Relaxed crystal structures

ThAs2 (I4/mmm), relaxed in r2SCAN+rVV10:
{"group": "I4/mmm", "cell": {"a": 4.099, "c": 17.06}, "sites": [["As", "4c", 0, 0.5, 0], ["Th", "4e", 0, 0, 0.1396], ["As", "4e", 0, 0, 0.3173]]}

ThAsTe (I4/mmm), relaxed in r2SCAN+rVV10:
{"group": "I4/mmm", "cell": {"a": 4.297, "c": 17.658}, "sites": [["As", "4c", 0, 0.5, 0], ["Th", "4e", 0, 0, 0.1188], ["Te", "4e", 0, 0, 0.3124]]}

YAsTe (I4/mmm), relaxed in r2SCAN+rVV10:
{"group": "I4/mmm", "cell": {"a": 4.052, "c": 18.232}, "sites": [["As", "4c", 0, 0.5, 0], ["Y", "4e", 0, 0, 0.1264], ["Te", "4e", 0, 0, 0.3127]]}

SrScAs (I4/mmm), relaxed in r2SCAN+rVV10:
{"group": "I4/mmm", "cell": {"a": 4.414, "c": 15.977}, "sites": [["Sc", "4c", 0, 0.5, 0], ["Sr", "4e", 0, 0, 0.1749], ["As", "4e", 0, 0, 0.3804]]}

CaZrAs (I4/mmm), relaxed in r2SCAN+rVV10:
{"group": "I4/mmm", "cell": {"a": 4.151, "c": 15.998}, "sites": [["Zr", "4c", 0, 0.5, 0], ["Ca", "4e", 0, 0, 0.1763], ["As", "4e", 0, 0, 0.3713]]}

SrZrAs (I4/mmm), relaxed in r2SCAN+rVV10:
{"group": "I4/mmm", "cell": {"a": 4.241, "c": 17.156}, "sites": [["Zr", "4c", 0, 0.5, 0], ["Sr", "4e", 0, 0, 0.1727], ["As", "4e", 0, 0, 0.3838]]}

BaCaAs (I4/mmm), relaxed in PBEsol:
{"group": "I4/mmm", "cell": {"a": 4.697, "c": 16.941}, "sites": [["Ca", "4c", 0, 0.5, 0], ["Ba", "4e", 0, 0, 0.1788], ["As", "4e", 0, 0, 0.3774]]}
